Relaxed surfaces of BaZn2F6 (P-31m)

Miller indices refer to the conventional cell with roughly a = 5.4 Å, c = 5.3 Å. A slab's termination, or an adsorbate's site, needn't be the most stable one. Unless it was free, the lattice is the bulk crystal's, which may come from another functional.

A (10-11) slab (3 Ba, 18 F and 6 Zn atoms), relaxed in r2SCAN:
27
Lattice="5.3699 0 0 2.6849 7.2521 0 0 0 25.2582" pbc="T T F"
F 4.328 0.17 7.949
F 3.294 3.001 8.057
Zn 2.826 1.223 8.608
F 4.483 6.714 8.782
Ba 5.294 4.223 9.102
F 1.075 1.892 9.328
Zn 0.06 0.112 9.578
F 2.062 5.479 10.069
F 3.864 1.238 10.332
F 4.362 4.373 11.477
F 3.409 7.219 11.504
Zn 2.681 5.404 12.001
F 1.654 3.68 12.341
Ba 2.685 1.288 12.629
F 6.401 6.147 12.917
Zn 5.374 4.424 13.257
F 4.646 2.609 13.754
F 3.693 5.455 13.781
F 1.506 1.338 14.926
F 5.992 4.348 15.189
Zn 5.31 2.464 15.68
F 4.295 0.684 15.93
Ba 2.761 5.604 16.157
F 3.572 3.114 16.476
Zn 2.544 1.352 16.65
F 4.76 6.826 17.201
F 1.042 2.406 17.309

A (11-22) slab (6 Ba, 36 F and 12 Zn atoms), relaxed in r2SCAN:
54
Lattice="7.7332 0 0 0 9.3009 0 0 0 26.1191" pbc="T T F"
F 7.016 0 7.633
F 6.259 2.441 8.22
F 1.664 2.836 8.204
F 1.664 6.465 8.204
F 6.259 6.86 8.22
Ba 4.409 0 8.333
F 1.721 0 8.419
Zn 0.327 1.537 8.367
Zn 0.327 7.764 8.367
F 4.78 4.65 9.831
Ba 2.179 4.65 9.975
F 4.374 1.771 10.085
Zn 6.021 3.074 10.082
Zn 6.021 6.226 10.082
F 4.374 7.53 10.085
F 7.586 1.686 10.303
F 7.586 7.615 10.303
F 7.295 4.65 10.377
F 2.804 0 11.799
F 2.613 2.941 12.038
F 2.613 6.36 12.038
Zn 4.088 1.553 12.087
F 5.684 2.835 12.064
F 5.684 6.466 12.064
Zn 4.088 7.748 12.087
Ba 0.231 0 12.27
F 5.375 0 12.268
Ba 6.188 4.65 13.849
F 1.045 4.65 13.851
Zn 2.331 3.098 14.032
Zn 2.331 6.203 14.032
F 3.807 1.71 14.081
F 0.736 1.815 14.055
F 0.736 7.486 14.055
F 3.807 7.591 14.081
F 3.615 4.65 14.32
F 6.858 0 15.742
F 6.567 2.965 15.816
F 6.567 6.336 15.816
Zn 0.398 1.576 16.037
F 2.046 2.879 16.034
F 2.046 6.422 16.034
Zn 0.398 7.725 16.037
Ba 4.24 0 16.144
F 1.64 0 16.288
F 4.698 4.65 17.7
Zn 6.093 3.113 17.752
Ba 2.011 4.65 17.786
Zn 6.093 6.188 17.752
F 4.755 1.815 17.915
F 0.161 2.209 17.899
F 0.161 7.092 17.899
F 4.755 7.486 17.915
F 7.136 4.65 18.486
